Relaxed structures: Cmc21 K2S3(100) on P21/c La2SiO5(10-1)

1 cell of K2S3(100) on 1 of La2SiO5(10-1), with [001] along [010]; the film is strained by +2.1% and −1.9% in the plane and +0.2% along its normal. The learned potential PET-MAD placed the film on the substrate, for up to three pairs of terminations. DFT then relaxed up to 6 Å on each side of the interface, with the rest of the substrate held and the rest of the film rigid, and the same atoms of each slab alone.

The interface (20 K, 24 La, 60 O, 30 S and 12 Si atoms), relaxed in r2SCAN+rVV10:
146
Lattice="7.5015 0 0 0 9.6815 0 0 0 50.4" pbc="T T F"
O 0.63 5.784 6.783
O 3.933 2.327 7.058
O 2.765 9.475 7.21
O 5.666 4.455 7.335
O 6.577 9.468 7.437
La 2.704 4.431 7.624
La 0.912 8.067 7.704
Si 6.987 5.23 7.824
Si 3.107 1.221 7.917
La 6.189 2.09 8.1
La 4.736 8.185 8.118
O 2.886 6.65 8.404
O 1.835 1.996 8.519
O 0.354 4.16 8.73
O 6.573 6.587 8.675
O 4.261 0.769 9.036
O 3.221 4.271 9.905
O 7.186 0.875 10.205
O 0.989 8.155 10.204
O 5.615 2.994 10.372
O 4.704 7.979 10.461
La 1.105 2.954 10.716
La 2.807 6.578 10.848
Si 4.332 3.73 10.997
Si 0.565 9.488 11.069
La 6.574 6.623 11.207
La 4.902 0.577 11.339
O 0.968 5.253 11.614
O 1.84 0.545 11.7
O 4.744 5.077 11.829
O 3.47 2.673 11.899
O 6.971 8.917 12.158
O 0.531 2.815 13.095
O 2.757 6.654 13.424
O 4.032 9.059 13.354
O 5.646 1.493 13.559
O 6.553 6.493 13.641
La 2.596 1.499 13.929
La 0.935 5.102 14.042
Si 6.917 2.261 14.175
Si 3.166 8.004 14.262
La 4.686 5.163 14.395
La 6.347 8.767 14.508
O 2.802 3.772 14.796
O 1.895 8.772 14.878
O 6.508 3.611 15.014
O 0.281 1.207 15.083
O 4.281 7.45 15.342
O 3.22 1.348 16.279
O 7.221 7.592 16.539
O 0.994 5.188 16.608
O 5.607 0.027 16.744
O 4.699 5.026 16.826
La 1.155 0.032 17.114
La 2.816 3.636 17.227
Si 4.335 0.794 17.36
Si 0.585 6.538 17.446
La 6.566 3.696 17.58
La 4.905 7.3 17.693
O 0.948 2.306 17.98
O 1.856 7.306 18.063
O 4.744 2.144 18.198
O 3.47 9.422 18.268
O 6.971 5.984 18.527
O 0.531 9.563 19.464
O 2.742 3.748 19.801
O 4.002 6.148 19.752
O 5.668 8.225 19.944
O 6.545 3.569 19.996
La 2.592 8.238 20.328
La 0.928 2.178 20.396
Si 3.13 5.096 20.65
Si 6.931 9.006 20.551
La 4.678 2.262 20.738
La 6.362 5.861 20.917
O 2.812 0.818 21.157
O 1.851 5.852 21.271
O 6.494 0.685 21.362
O 0.293 8.008 21.52
O 4.246 4.546 21.732
O 3.218 8.061 22.725
O 0.972 2.235 22.894
O 7.068 4.578 22.862
O 4.715 2.117 23.12
O 5.604 6.813 23.154
La 2.824 0.691 23.54
La 1.254 6.748 23.621
La 6.616 0.691 23.807
Si 0.5 3.563 23.751
Si 4.362 7.582 23.841
La 4.833 4.324 24.005
O 1.769 4.425 24.236
O 0.991 9.162 24.465
O 4.747 9.003 24.588
O 6.945 2.907 24.84
O 3.543 6.515 24.771
S 6.709 6.332 25.884
S 3.075 2.675 25.974
K 0.159 3.434 27.29
K 3.695 5.399 27.325
K 1.732 9.656 27.252
K 5.412 8.602 27.425
S 4.263 2.107 27.598
S 0.425 6.467 27.57
S 3.105 2.736 29.206
S 6.725 5.883 29.163
S 6.859 1.081 29.373
S 2.998 7.585 29.412
S 4.235 7.112 31.044
K 3.988 0.456 31.084
S 0.531 1.507 31.065
K 5.591 3.613 31.083
K 1.81 4.986 31.084
K 0.209 8.162 31.056
S 6.816 1.06 32.718
S 3.07 7.556 32.722
S 3.062 2.713 33.042
S 6.823 5.9 33.039
K 1.822 0.159 34.702
S 4.241 2.247 34.701
K 0.22 3.322 34.702
K 3.965 5.291 34.701
S 0.496 6.364 34.702
K 5.581 8.454 34.702
S 3.07 2.715 36.365
S 6.816 5.9 36.361
S 6.823 1.059 36.682
S 3.062 7.554 36.685
K 3.968 0.447 38.317
S 0.496 1.543 38.347
S 4.237 7.066 38.348
K 0.219 8.165 38.318
K 5.539 3.672 38.352
K 1.782 4.942 38.351
S 6.798 1.181 40.028
S 3.05 7.436 40.035
S 3.06 2.702 40.286
S 6.82 5.91 40.288
K 1.756 0.055 41.739
K 5.514 8.556 41.733
S 4.107 2.081 41.992
S 0.362 6.524 41.999
K 0.033 3.477 42.267
K 3.779 5.13 42.271
S 2.83 2.294 43.596
S 6.576 6.323 43.6

The strained slab of Cmc21 K2S3(100) alone (20 K and 30 S atoms), relaxed in r2SCAN+rVV10:
50
Lattice="7.5015 0 0 0 9.6815 0 0 0 32" pbc="T T F"
S 2.807 2.318 7.127
S 6.557 6.281 7.127
K 7.5 3.458 8.421
K 3.738 5.149 8.404
S 4.097 2.097 8.723
S 0.348 6.514 8.72
K 1.749 0.073 8.987
K 5.502 8.538 8.979
S 3.053 2.739 10.429
S 6.81 5.88 10.431
S 6.779 1.167 10.682
S 3.034 7.448 10.684
K 5.546 3.67 12.337
K 1.799 4.951 12.337
K 3.976 0.46 12.377
S 0.501 1.536 12.351
S 4.255 7.083 12.355
K 0.226 8.16 12.379
S 6.813 1.062 14.012
S 3.067 7.559 14.016
S 3.059 2.715 14.335
S 6.82 5.902 14.332
K 1.818 0.161 15.996
S 4.238 2.25 15.995
K 0.216 3.324 15.995
K 3.962 5.294 15.995
S 0.493 6.367 15.995
K 5.577 8.456 15.996
S 3.067 2.718 17.659
S 6.813 5.903 17.654
S 6.82 1.061 17.975
S 3.059 7.556 17.978
K 3.965 0.45 19.61
S 0.492 1.546 19.64
K 5.536 3.674 19.645
K 1.779 4.944 19.644
S 4.233 7.069 19.642
K 0.216 8.168 19.612
S 6.795 1.183 21.322
S 3.046 7.438 21.329
S 3.057 2.705 21.579
S 6.816 5.913 21.582
K 1.753 0.057 23.032
K 5.511 8.559 23.026
S 4.104 2.084 23.285
S 0.358 6.527 23.293
K 0.029 3.479 23.561
K 3.775 5.133 23.564
S 2.827 2.296 24.89
S 6.573 6.325 24.893
